Relaxed structures from a DFT study of these cases:
- (cyclopentadienyl)trimethoxohafnium adsorbed on a full inhibitor layer of (dimethylamino)trimethylsilane (bound by SiMe3(NMe2) + H* → SiC3H9* + C2H7N; 2.8 per nm²) on amorphous SiO2 with 4.1 OH per nm²
- the reaction O-H* + HfCp(OMe)3 → O-Hf(C5H5)(OMe)2* + MeOH (HfCp(OMe)3 = (cyclopentadienyl)trimethoxohafnium) at a full inhibitor layer of (dimethylamino)trimethylsilane (bound by SiMe3(NMe2) + H* → SiC3H9* + C2H7N; 2.8 per nm²) on amorphous SiO2 with 4.1 OH per nm²
- the reaction O-[C3H9Si]* + HfCp(OMe)3 → O-Hf(C5H5)(OMe)2* + [C3H9Si]OMe (HfCp(OMe)3 = (cyclopentadienyl)trimethoxohafnium) at a full inhibitor layer of (dimethylamino)trimethylsilane (bound by SiMe3(NMe2) + H* → SiC3H9* + C2H7N; 2.8 per nm²) on amorphous SiO2 with 4.1 OH per nm²
- (cyclopentadienyl)trimethoxohafnium adsorbed on a full inhibitor layer of (dimethylamino)trimethylsilane (bound by SiMe3(NMe2) + H* → SiC3H9* + C2H7N; 2.8 per nm²), less one molecule per cell, on amorphous SiO2 with 4.1 OH per nm²
- the reaction O-H* + HfCp(OMe)3 → O-Hf(C5H5)(OMe)2* + MeOH (HfCp(OMe)3 = (cyclopentadienyl)trimethoxohafnium) at a full inhibitor layer of (dimethylamino)trimethylsilane (bound by SiMe3(NMe2) + H* → SiC3H9* + C2H7N; 2.8 per nm²), less one molecule per cell, on amorphous SiO2 with 4.1 OH per nm²
- the reaction O-[C3H9Si]* + HfCp(OMe)3 → O-Hf(C5H5)(OMe)2* + [C3H9Si]OMe (HfCp(OMe)3 = (cyclopentadienyl)trimethoxohafnium) at a full inhibitor layer of (dimethylamino)trimethylsilane (bound by SiMe3(NMe2) + H* → SiC3H9* + C2H7N; 2.8 per nm²), less one molecule per cell, on amorphous SiO2 with 4.1 OH per nm²

They can include metastable forms and reference structures, such as a clean host or a free molecule. Learned potentials proposed many of the starting structures, and made any amorphous part.

A slab (C20H58HfO63Si33), relaxed in r2SCAN+rVV10 with the first 34 atoms held:
175
Lattice="12.0481 0 0 -0.1842 12.0409 0 0 0 32.5" pbc="T T F"
H 6.495 8.504 6
H 1.397 2.37 6.221
H 5.891 4.253 6.189
H 11.44 11.547 6.236
O 0.269 11.591 6.618
O 0.771 2.226 6.933
O 8.161 3.645 7.092
H 10.633 4.226 7.212
Si 6.606 3.958 7.436
Si 6.571 8.685 7.449
Si 0.771 0.764 7.654
O 7.192 10.182 7.744
H 2.94 4.14 7.884
Si 9.444 3.98 8.027
O 5.941 2.668 8.148
O 7.549 7.546 8.092
O 5.076 8.57 8.086
O 2.237 0.405 8.21
O 6.488 5.182 8.481
O 9.145 0.083 8.704
O 11.695 0.874 8.784
O 9.067 5.368 8.81
O 3.884 10.753 8.875
O 9.703 2.679 8.951
Si 7.654 6.183 8.968
Si 7.948 10.878 9.001
Si 3.326 0.06 9.347
Si 10.2 1.178 9.301
Si 4.285 9.267 9.312
O 8.806 9.659 9.647
O 2.968 8.441 9.835
O 6.863 11.426 10.101
O 5.329 9.28 10.562
O 2.308 11.819 10.685
Si 2.992 4.311 9.326
O 2.95 5.903 9.476
Si 5.341 2.532 9.647
O 4.458 1.175 9.663
O 4.363 3.763 9.979
O 1.788 3.596 10.142
O 7.381 6.43 10.567
Si 2.819 7.031 10.596
O 6.547 2.67 10.717
O 10.33 1.118 10.912
Si 9.222 9.486 11.213
O 1.384 6.798 11.34
O 10.711 10.038 11.452
O 11.754 3.287 11.569
O 4.124 7.022 11.577
O 9.039 3.209 11.723
Si 1.323 3.334 11.672
Si 7.132 11.492 11.693
O 9.01 7.992 11.776
Si 10.448 2.403 11.912
Si 7.583 2.51 11.939
Si 4.962 8.396 11.901
Si 7.679 7.083 12.036
Si 2.02 0.325 12.125
O 7.845 0.917 12.078
O 8.259 10.432 12.081
O 2.025 1.958 12.213
O 0.31 11.931 12.338
O 6.39 7.978 12.518
O 1.756 4.587 12.644
O 5.891 11.11 12.649
Si 1.191 6.114 12.817
O 3.917 9.242 12.803
Si 11.384 10.723 12.754
O 7.927 6.081 13.278
O 0.267 9.515 13.313
O 2.758 11.649 13.261
O 10.679 1.929 13.429
O 7.015 2.989 13.373
O 11.799 5.995 13.57
O 1.93 7.253 13.737
O 10.283 11.39 13.763
Si 3.381 10.287 13.906
H 4.008 3.311 14.27
Si 1.129 8.578 14.305
Si 5.952 11.332 14.268
Si 10.118 0.812 14.45
O 6.031 0.873 14.453
Si 7.158 2.019 14.679
O 8.587 1.255 14.767
H 1.409 1.983 14.827
H 4.946 4.668 14.876
Si 8.371 6 14.863
O 2.305 9.534 14.866
O 4.617 10.646 14.869
Si 11.331 6.565 15.05
O 9.765 6.843 14.964
O 7.248 10.73 14.982
C 4.237 3.891 15.17
O 8.682 4.436 15.22
O 0.05 7.985 15.338
H 3.307 4.366 15.484
H 3.658 0.805 15.581
H 0.436 3.246 15.591
H 10.015 10.208 15.649
C 1.087 2.39 15.79
O 10.836 0.824 15.875
O 6.63 2.7 16.045
H 5.639 6.561 15.994
O 7.354 6.607 15.957
H 3.252 6.773 15.967
H 8.378 4.269 16.13
H 1.369 11.217 16.073
H 1.974 2.755 16.298
O 11.761 5.619 16.291
Si 4.999 2.757 16.446
H 9.385 8.722 16.357
C 4.109 1.118 16.518
H 4.045 8.278 16.502
C 9.448 9.8 16.482
Si 7.771 10.567 16.553
C 3.878 7.225 16.738
Si 0.151 1.108 16.753
O 5.115 6.515 16.828
H 6.33 8.624 16.758
H 4.766 0.317 16.863
C 0.857 11.537 16.979
H 0.14 10.755 17.244
H 8.774 0.791 17.273
H 3.319 1.217 17.266
C 6.453 9.531 17.355
H 10.003 10.013 17.397
H 5.492 10.052 17.361
H 7.036 0.634 17.538
H 2.522 4.955 17.496
H 1.518 8.057 17.478
C 7.986 0.098 17.56
H 3.389 7.139 17.703
Si 0.234 5.917 17.847
H 1.605 11.586 17.773
H 11.905 8.367 17.881
O 7.825 4.766 17.987
H 9.062 3.144 18.115
Hf 7.036 6.541 18.084
C 0.698 7.71 18.103
C 4.928 3.248 18.227
H 1.413 3.781 18.206
C 1.702 4.832 18.203
C 11.642 1.703 18.427
H 11.124 2.658 18.354
O 8.637 7.608 18.388
H 6.72 9.301 18.383
H 3.903 3.46 18.532
H 5.553 4.096 18.46
H 7.979 11.836 18.599
C 8.25 3.621 18.671
H 5.269 2.393 18.819
H 7.439 2.894 18.752
H 9.993 5.843 18.791
H 10.951 0.978 18.867
H 0.433 1.823 19.117
C 10.977 5.491 19.097
H 10.357 8.486 19.065
H 2.072 5.07 19.205
H 0.979 7.854 19.151
H 10.924 4.419 19.283
H 4.202 5.659 19.254
H 4.655 8.307 19.33
C 9.304 8.383 19.332
H 8.879 9.395 19.391
H 8.617 3.865 19.673
C 5.066 6.142 19.677
C 5.306 7.536 19.714
H 11.232 5.974 20.045
C 6.158 5.499 20.295
H 9.259 7.939 20.333
H 6.28 4.435 20.42
C 6.539 7.744 20.359
H 7.005 8.7 20.536
C 7.076 6.485 20.701
H 8.027 6.302 21.181

A slab (C19H54HfO62Si33), relaxed in r2SCAN+rVV10 with the first 34 atoms held:
169
Lattice="12.0481 0 0 -0.1842 12.0409 0 0 0 32.5" pbc="T T F"
H 6.495 8.504 6
H 1.397 2.37 6.221
H 5.891 4.253 6.189
H 11.44 11.547 6.236
O 0.269 11.591 6.618
O 0.771 2.226 6.933
O 8.161 3.645 7.092
H 10.633 4.226 7.212
Si 6.606 3.958 7.436
Si 6.571 8.685 7.449
Si 0.771 0.764 7.654
O 7.192 10.182 7.744
H 2.94 4.14 7.884
Si 9.444 3.98 8.027
O 5.941 2.668 8.148
O 7.549 7.546 8.092
O 5.076 8.57 8.086
O 2.237 0.405 8.21
O 6.488 5.182 8.481
O 9.145 0.083 8.704
O 11.695 0.874 8.784
O 9.067 5.368 8.81
O 3.884 10.753 8.875
O 9.703 2.679 8.951
Si 7.654 6.183 8.968
Si 7.948 10.878 9.001
Si 3.326 0.06 9.347
Si 10.2 1.178 9.301
Si 4.285 9.267 9.312
O 8.806 9.659 9.647
O 2.968 8.441 9.835
O 6.863 11.426 10.101
O 5.329 9.28 10.562
O 2.308 11.819 10.685
Si 3.016 4.317 9.328
O 2.991 5.907 9.496
Si 5.347 2.518 9.642
O 4.459 1.169 9.66
O 4.38 3.754 9.989
O 1.799 3.611 10.127
O 7.359 6.425 10.553
Si 2.814 7.038 10.608
O 6.576 2.612 10.685
O 10.368 1.126 10.907
Si 9.188 9.485 11.228
O 1.369 6.791 11.332
O 11.757 3.329 11.547
O 10.651 10.072 11.531
O 4.1 7.055 11.615
O 9.07 3.223 11.668
Si 1.323 3.351 11.651
Si 7.123 11.511 11.701
O 9.017 7.97 11.751
Si 10.474 2.42 11.896
Si 7.643 2.477 11.879
Si 4.977 8.407 11.919
O 7.961 0.898 12.047
Si 7.683 7.071 12.007
Si 1.99 0.323 12.114
O 8.162 10.365 12.097
O 1.98 1.955 12.177
O 0.281 11.933 12.348
O 6.406 7.96 12.512
O 1.762 4.599 12.63
O 5.87 11.317 12.701
Si 1.193 6.125 12.825
Si 11.352 10.749 12.823
O 4.025 9.298 12.867
O 7.948 6.02 13.202
O 2.724 11.638 13.24
H 4.661 2.932 13.325
O 7.054 2.951 13.291
O 10.696 1.955 13.417
O 0.243 9.545 13.38
O 11.836 5.976 13.64
O 1.934 7.287 13.706
Si 3.399 10.33 13.937
O 10.281 11.441 13.857
H 3.163 3.355 14.115
C 4.079 2.781 14.235
H 3.814 1.728 14.306
Si 1.153 8.596 14.324
Si 5.956 11.419 14.336
Si 10.154 0.895 14.505
H 1.067 2.489 14.636
O 6.16 0.921 14.738
Si 7.218 2.147 14.696
H 5.176 5.601 14.732
Si 8.501 5.895 14.73
O 8.643 1.384 14.867
O 9.07 4.372 14.92
O 9.767 6.923 14.882
O 2.349 9.523 14.874
O 4.565 10.834 14.921
O 7.204 10.632 14.959
Si 11.327 6.604 15.084
H 3.549 5.387 15.35
H 1.301 11.667 15.288
O 0.101 7.987 15.377
C 4.606 5.258 15.601
C 0.975 2.756 15.692
O 6.607 3.155 15.807
Si 4.939 3.422 15.755
H 0.282 3.595 15.763
O 10.899 0.969 15.923
H 9.119 4.178 15.871
O 7.474 6.266 15.92
H 9.966 10.316 15.904
H 1.954 3.087 16.032
O 11.608 5.708 16.405
H 4.84 5.93 16.421
H 9.446 8.693 16.353
C 1.183 11.827 16.358
H 6.305 8.237 16.52
Si 7.603 10.332 16.547
Si 0.322 1.286 16.609
C 9.356 9.747 16.605
H 0.709 10.934 16.775
H 2.184 11.909 16.786
H 4.222 1.414 16.888
C 4.336 2.444 17.24
H 2.561 5.409 17.232
C 6.345 9.112 17.174
H 5.349 9.562 17.191
H 8.43 0.541 17.318
H 6.675 0.345 17.451
H 9.484 2.565 17.551
H 9.77 9.902 17.604
C 7.452 11.881 17.575
H 3.382 2.757 17.665
H 1.39 8.207 17.666
O 8.626 4.411 17.789
Si 0.236 6.017 17.907
Hf 7.506 5.984 17.899
H 11.717 8.453 17.906
H 5.079 2.433 18.039
C 1.878 5.158 18.043
H 7.821 2.548 18.145
H 1.752 4.076 18.07
C 8.772 3.08 18.204
C 0.517 7.839 18.207
H 6.594 8.806 18.191
H 4.678 4.555 18.259
C 0.074 1.553 18.433
H 4.669 7.215 18.545
O 8.789 7.301 18.486
H 7.562 11.625 18.634
H 11.495 2.412 18.66
H 11.654 0.67 18.875
H 1.037 1.698 18.931
C 5.353 5.118 18.875
H 2.349 5.46 18.983
C 5.335 6.525 19.042
H 9.149 3.031 19.232
H 11.143 4.242 19.203
C 11.247 5.323 19.286
H 10.252 5.754 19.341
H 0.696 7.99 19.277
C 9.162 8.128 19.549
H 10.221 8.382 19.473
H 8.587 9.062 19.538
C 6.35 4.591 19.723
H 6.614 3.549 19.815
C 6.317 6.856 20.001
H 11.775 5.528 20.223
H 6.559 7.851 20.34
C 6.949 5.664 20.415
H 9 7.638 20.516
H 7.77 5.588 21.113

A slab (C20H58HfO63Si33), relaxed in r2SCAN+rVV10 with the first 34 atoms held:
175
Lattice="12.0481 0 0 -0.1842 12.0409 0 0 0 32.5" pbc="T T F"
H 6.495 8.504 6
H 1.397 2.37 6.221
H 5.891 4.253 6.189
H 11.44 11.547 6.236
O 0.269 11.591 6.618
O 0.771 2.226 6.933
O 8.161 3.645 7.092
H 10.633 4.226 7.212
Si 6.606 3.958 7.436
Si 6.571 8.685 7.449
Si 0.771 0.764 7.654
O 7.192 10.182 7.744
H 2.94 4.14 7.884
Si 9.444 3.98 8.027
O 5.941 2.668 8.148
O 7.549 7.546 8.092
O 5.076 8.57 8.086
O 2.237 0.405 8.21
O 6.488 5.182 8.481
O 9.145 0.083 8.704
O 11.695 0.874 8.784
O 9.067 5.368 8.81
O 3.884 10.753 8.875
O 9.703 2.679 8.951
Si 7.654 6.183 8.968
Si 7.948 10.878 9.001
Si 3.326 0.06 9.347
Si 10.2 1.178 9.301
Si 4.285 9.267 9.312
O 8.806 9.659 9.647
O 2.968 8.441 9.835
O 6.863 11.426 10.101
O 5.329 9.28 10.562
O 2.308 11.819 10.685
Si 3.013 4.308 9.325
O 3.027 5.9 9.494
O 4.472 1.16 9.661
Si 5.362 2.513 9.664
O 4.365 3.732 9.993
O 1.768 3.625 10.11
O 7.318 6.452 10.522
Si 2.837 7.036 10.594
O 6.534 2.627 10.786
O 10.345 1.097 10.907
Si 9.183 9.474 11.217
O 1.376 6.806 11.281
O 11.718 3.289 11.547
O 10.651 10.052 11.477
Si 1.285 3.345 11.628
O 4.098 7.066 11.628
O 9.023 7.958 11.728
Si 7.111 11.487 11.723
O 9.045 3.178 11.769
Si 10.45 2.359 11.921
Si 4.982 8.414 11.928
O 7.954 0.87 12.042
Si 7.601 2.444 11.997
Si 7.689 7.06 11.969
Si 1.949 0.336 12.085
O 8.16 10.342 12.105
O 1.972 1.965 12.16
O 0.244 11.924 12.262
O 6.417 7.942 12.508
O 1.703 4.596 12.603
Si 1.153 6.126 12.745
Si 11.386 10.695 12.757
O 5.912 11.302 12.799
O 4.021 9.326 12.861
O 8.034 5.917 13.035
O 2.63 11.65 13.236
O 0.281 9.472 13.255
O 10.732 1.904 13.448
O 11.724 6.049 13.428
O 7.081 2.818 13.473
H 4.46 3.665 13.469
O 1.899 7.217 13.707
H 3.95 5.306 13.891
Si 3.318 10.344 13.903
O 10.372 11.336 13.861
H 10.054 3.956 14.218
C 4.436 4.404 14.272
Si 1.117 8.545 14.281
Si 5.89 11.369 14.449
Si 10.275 0.777 14.534
H 5.463 4.672 14.524
Si 8.566 5.649 14.548
H 2.116 2.109 14.663
O 9.265 4.188 14.716
H 5.557 7.529 14.717
O 2.28 9.506 14.832
O 6.224 0.842 14.927
O 8.734 1.109 14.863
Si 7.36 2.01 14.883
Si 11.297 6.555 14.944
O 9.706 6.783 14.894
O 4.397 10.943 14.911
H 1.212 3.572 15.056
O 6.846 10.325 15.222
O 0.017 7.957 15.309
C 1.972 2.879 15.423
O 7.308 5.802 15.511
H 4.164 8.257 15.558
C 5.196 7.928 15.663
Si 3.551 3.796 15.773
O 11.138 0.893 15.895
H 1.531 11.671 15.865
H 10.547 9.764 15.976
H 3.667 0.87 16.114
O 11.759 5.494 16.062
O 7.164 2.925 16.154
H 1.558 2.401 16.312
H 7.236 5.457 16.42
H 5.204 7.088 16.358
Si 6.301 9.233 16.384
H 2.749 5.998 16.496
H 8.582 8.279 16.453
O 4.578 2.681 16.565
H 9.283 10.651 16.809
C 10.33 10.345 16.87
C 1.169 11.455 16.87
C 4.086 1.398 16.966
C 3.307 5.188 16.973
H 1.382 10.405 17.081
Si 11.409 11.834 17.071
C 7.783 8.456 17.169
H 4.927 0.798 17.329
H 4.276 5.581 17.281
H 4.381 10.471 17.416
H 1.932 0.011 17.574
H 7.79 0.28 17.64
H 7.481 7.491 17.571
H 9.367 2.426 17.685
H 11.674 3.087 17.706
Si 11.644 5.519 17.728
H 10.429 9.681 17.732
C 5.346 10.087 17.749
H 3.354 1.506 17.765
H 9.197 5.057 17.805
H 9.537 6.787 17.828
H 2.786 4.874 17.876
Hf 6.324 3.024 18.004
H 8.172 9.057 17.992
O 6.617 4.971 18.055
H 0.17 7.881 18.097
C 9.876 5.818 18.195
H 1.642 6.913 18.191
H 5.917 10.895 18.207
H 1.18 3.656 18.314
C 0.106 3.841 18.334
C 7.793 1.037 18.412
C 8.641 2.171 18.442
C 0.583 6.931 18.444
H 5.157 9.348 18.535
C 11.413 0.405 18.819
H 5.764 6.697 18.791
H 12.003 1.298 19.024
H 10.389 0.583 19.14
C 6.359 5.844 19.135
O 4.723 3.119 19.156
H 9.78 5.835 19.285
H 11.804 3.691 19.359
H 11.639 11.641 19.44
C 6.941 1.1 19.542
H 7.3 6.226 19.546
H 0.498 6.912 19.534
C 8.316 2.927 19.588
H 6.162 0.397 19.8
H 3.042 2.21 19.924
H 8.768 3.862 19.88
H 5.799 5.337 19.926
C 3.928 2.783 20.237
C 7.266 2.27 20.265
H 3.565 3.683 20.751
H 4.469 2.171 20.975
H 6.77 2.621 21.157

A slab (C16H46HfO62Si32), relaxed in r2SCAN+rVV10 with the first 34 atoms held:
157
Lattice="12.0481 0 0 -0.1842 12.0409 0 0 0 32.5" pbc="T T F"
H 6.495 8.504 6
H 1.397 2.37 6.221
H 5.891 4.253 6.189
H 11.44 11.547 6.236
O 0.269 11.591 6.618
O 0.771 2.226 6.933
O 8.161 3.645 7.092
H 10.633 4.226 7.212
Si 6.606 3.958 7.436
Si 6.571 8.685 7.449
Si 0.771 0.764 7.654
O 7.192 10.182 7.744
H 2.94 4.14 7.884
Si 9.444 3.98 8.027
O 5.941 2.668 8.148
O 7.549 7.546 8.092
O 5.076 8.57 8.086
O 2.237 0.405 8.21
O 6.488 5.182 8.481
O 9.145 0.083 8.704
O 11.695 0.874 8.784
O 9.067 5.368 8.81
O 3.884 10.753 8.875
O 9.703 2.679 8.951
Si 7.654 6.183 8.968
Si 7.948 10.878 9.001
Si 3.326 0.06 9.347
Si 10.2 1.178 9.301
Si 4.285 9.267 9.312
O 8.806 9.659 9.647
O 2.968 8.441 9.835
O 6.863 11.426 10.101
O 5.329 9.28 10.562
O 2.308 11.819 10.685
Si 3.018 4.302 9.327
O 3.053 5.897 9.457
O 4.474 1.158 9.66
Si 5.364 2.511 9.662
O 4.372 3.731 9.995
O 1.786 3.626 10.14
O 7.326 6.458 10.521
Si 2.862 7.021 10.569
O 6.549 2.629 10.77
O 10.34 1.093 10.908
O 1.404 6.771 11.243
Si 9.169 9.489 11.226
O 10.631 10.084 11.494
O 11.743 3.254 11.581
O 4.124 7.046 11.599
Si 1.313 3.327 11.662
O 9.023 7.972 11.741
Si 7.091 11.5 11.717
O 9.052 3.177 11.776
Si 10.454 2.348 11.93
Si 4.995 8.394 11.927
Si 7.6 2.454 11.99
Si 7.7 7.055 11.971
Si 1.972 0.321 12.102
O 7.942 0.877 12.06
O 8.13 10.348 12.107
O 2.005 1.95 12.198
O 0.254 11.941 12.298
O 6.424 7.922 12.522
O 1.72 4.584 12.635
Si 1.162 6.116 12.71
O 5.846 11.343 12.742
Si 11.387 10.707 12.772
O 4.038 9.264 12.901
O 8.065 5.892 13.012
O 0.296 9.488 13.241
O 2.663 11.587 13.213
O 11.691 6.079 13.296
O 10.688 1.887 13.464
O 7.055 2.851 13.458
O 1.885 7.216 13.682
Si 3.332 10.298 13.929
O 10.372 11.325 13.897
H 9.962 3.852 14.259
Si 1.109 8.539 14.266
Si 5.859 11.411 14.39
Si 10.223 0.761 14.548
Si 8.541 5.613 14.537
O 9.181 4.127 14.748
Si 7.305 2.002 14.841
Si 11.323 6.502 14.846
O 6.126 0.892 14.872
O 8.673 1.1 14.854
O 9.731 6.673 14.923
O 2.267 9.491 14.862
O 4.428 10.885 14.93
H 1.88 0.564 15.138
O 6.968 10.454 15.051
O -0.031 7.929 15.24
H 5.679 7.749 15.266
O 7.264 5.838 15.465
O 11.017 0.908 15.942
O 11.949 5.423 15.87
H 11.502 10.076 15.985
C 1.786 0.887 16.175
H 1.858 1.976 16.18
O 7.113 2.89 16.154
C 5.539 8.236 16.232
H 8.939 8.451 16.239
H 4.523 8.631 16.284
H 7.259 5.693 16.429
H 2.752 6.486 16.42
Si 6.763 9.616 16.483
H 2.652 0.484 16.707
Si 0.184 0.285 16.896
C -0.113 10.473 16.901
H 5.628 7.452 16.985
C 8.472 9.096 16.984
H 0.874 10.025 17.032
H 1.884 7.85 17.136
H 9.093 9.99 17.087
C 2.11 6.79 17.251
Si 0.591 5.717 17.363
H 10.104 3.114 17.48
H 5.03 11.039 17.55
H 8.866 0.762 17.576
H 0.401 3.295 17.69
H 2.093 3.785 17.663
H 11.304 10.128 17.723
C 6.073 10.797 17.764
H 6.632 11.734 17.784
H 8.477 8.573 17.942
C 1.098 4.06 18.023
H 11.103 7.535 18.02
Hf 7.054 3.251 18.061
O 7.036 5.222 18.136
H 2.698 6.673 18.167
C 8.81 1.523 18.341
C 9.479 2.771 18.293
H 10.377 5.957 18.31
C 11.307 6.526 18.39
H 3.763 1.391 18.586
C -0.007 0.745 18.695
O 5.326 2.713 18.679
H 6.118 10.356 18.765
H 12.019 1.801 18.944
H 6.578 7.09 18.867
H 11.143 0.284 19.11
H 1.125 4.045 19.115
C 7.156 6.202 19.139
H 0.853 0.299 19.21
C 4.358 1.941 19.321
H 8.202 6.503 19.266
H 11.577 6.601 19.446
C 8.043 1.48 19.527
C 9.134 3.491 19.46
H 9.47 4.485 19.716
H 7.401 0.671 19.84
H 3.683 2.581 19.898
H 4.82 1.216 20.003
H 6.781 5.835 20.1
C 8.239 2.702 20.218
H 7.775 2.983 21.152

A slab (C17H50HfO63Si32), relaxed in r2SCAN+rVV10 with the first 34 atoms held:
163
Lattice="12.0481 0 0 -0.1842 12.0409 0 0 0 30" pbc="T T F"
H 6.495 8.504 6
H 1.397 2.37 6.221
H 5.891 4.253 6.189
H 11.44 11.547 6.236
O 0.269 11.591 6.618
O 0.771 2.226 6.933
O 8.161 3.645 7.092
H 10.633 4.226 7.212
Si 6.606 3.958 7.436
Si 6.571 8.685 7.449
Si 0.771 0.764 7.654
O 7.192 10.182 7.744
H 2.94 4.14 7.884
Si 9.444 3.98 8.027
O 5.941 2.668 8.148
O 7.549 7.546 8.092
O 5.076 8.57 8.086
O 2.237 0.405 8.21
O 6.488 5.182 8.481
O 9.145 0.083 8.704
O 11.695 0.874 8.784
O 9.067 5.368 8.81
O 3.884 10.753 8.875
O 9.703 2.679 8.951
Si 7.654 6.183 8.968
Si 7.948 10.878 9.001
Si 3.326 0.06 9.346
Si 10.2 1.178 9.301
Si 4.285 9.267 9.312
O 8.806 9.659 9.647
O 2.968 8.441 9.835
O 6.863 11.426 10.101
O 5.329 9.28 10.562
O 2.308 11.819 10.685
Si 3.012 4.299 9.328
O 3.042 5.896 9.444
O 4.472 1.16 9.659
Si 5.356 2.514 9.656
O 4.373 3.738 9.991
O 1.797 3.615 10.156
O 7.285 6.454 10.513
Si 2.866 7.016 10.562
O 6.542 2.633 10.758
O 10.332 1.097 10.909
O 1.418 6.775 11.248
Si 9.216 9.476 11.21
O 10.696 10.007 11.504
O 11.728 3.27 11.551
O 4.147 7.028 11.574
Si 1.295 3.321 11.673
O 9.01 7.957 11.699
Si 7.113 11.469 11.72
O 9.033 3.18 11.759
Si 10.444 2.368 11.923
Si 7.672 7.078 11.938
Si 4.974 8.399 11.913
Si 7.591 2.456 11.972
Si 1.997 0.288 12.136
O 7.893 0.874 12.078
O 8.203 10.362 12.089
O 1.956 1.924 12.211
O 0.32 11.807 12.387
O 6.413 7.963 12.528
O 1.691 4.583 12.647
Si 1.168 6.134 12.721
Si 11.37 10.631 12.839
O 5.917 11.202 12.785
O 3.989 9.246 12.865
O 7.982 5.946 13.036
O 11.693 6.167 13.276
O 2.76 11.621 13.252
O 10.689 1.877 13.433
O 7.043 2.866 13.442
O 0.136 9.378 13.461
O 1.926 7.212 13.687
O 10.275 11.323 13.832
Si 3.354 10.274 13.944
Si 1.114 8.469 14.382
Si 5.931 11.303 14.43
Si 10.196 0.758 14.494
Si 8.321 6.159 14.615
H 4.206 3.268 14.733
O 9.693 7.018 14.73
O 6.078 0.829 14.816
O 8.654 1.167 14.83
Si 7.236 1.946 14.781
H 4.974 4.86 14.802
Si 11.222 6.513 14.817
H 6.622 7.576 14.784
O 2.27 9.487 14.855
O 4.526 10.702 14.954
O 7.133 10.517 15.143
O 7.081 6.924 15.326
C 4.483 4.089 15.401
O 8.668 4.786 15.383
O 0.129 7.699 15.421
H 7.976 4.169 15.706
H 3.561 4.513 15.805
H 10.586 4.689 15.838
O 11.398 5.211 15.759
O 11.026 0.809 15.851
H 0.986 3.06 16.001
O 7 2.906 16.065
H 9.436 8.713 16.272
H 10.036 10.37 16.294
H 1.859 1.597 16.48
H 3.293 7.491 16.653
Si 7.607 10.315 16.746
C 1.126 2.337 16.81
Si 5.576 3.497 16.782
H 1.464 5.509 16.778
C 9.34 9.676 16.77
H 9.673 3.178 16.945
H 1.993 11.288 16.919
H 4.501 1.281 17.134
Si 11.544 1.551 17.238
H 6.378 8.175 17.17
H 8.446 0.623 17.313
H 6.585 5.684 17.375
H 3.189 10.065 17.354
C 2.95 6.991 17.548
H 5.377 9.598 17.503
H 6.723 0.357 17.584
C 1.996 5.949 17.607
C 6.386 9.183 17.583
O 1.209 9.52 17.612
C 2.22 10.491 17.636
H 1.551 2.877 17.659
H 9.72 6.071 17.65
C 7.525 11.94 17.658
C 4.755 2.143 17.755
C 10.306 2.851 17.771
H 9.676 9.549 17.803
C 6.138 4.85 17.919
H 3.826 2.535 18.176
H 10.808 3.737 18.169
H -0.102 11.373 18.202
O 11.126 7.348 18.441
H 9.637 2.467 18.544
H 5.285 5.243 18.479
C 9.902 6.69 18.535
C 11.652 0.246 18.555
H 5.378 1.805 18.585
H 6.87 4.47 18.637
H 9.082 7.413 18.615
H 6.628 9.109 18.648
H 2.313 10.947 18.631
Hf 0.893 7.924 18.699
H 7.715 11.747 18.718
C 3.354 7.294 18.87
H 10.463 12.021 18.893
C 1.818 5.599 18.971
H 4.064 8.057 19.155
H 1.138 4.848 19.348
H 0.158 0.609 19.426
H 9.87 6.04 19.417
C 2.657 6.429 19.747
O 0.86 8.727 20.45
H 2.73 6.426 20.824
C 1.43 9.077 21.669
H 2.442 8.664 21.774
H 1.499 10.167 21.759
H 0.821 8.706 22.501
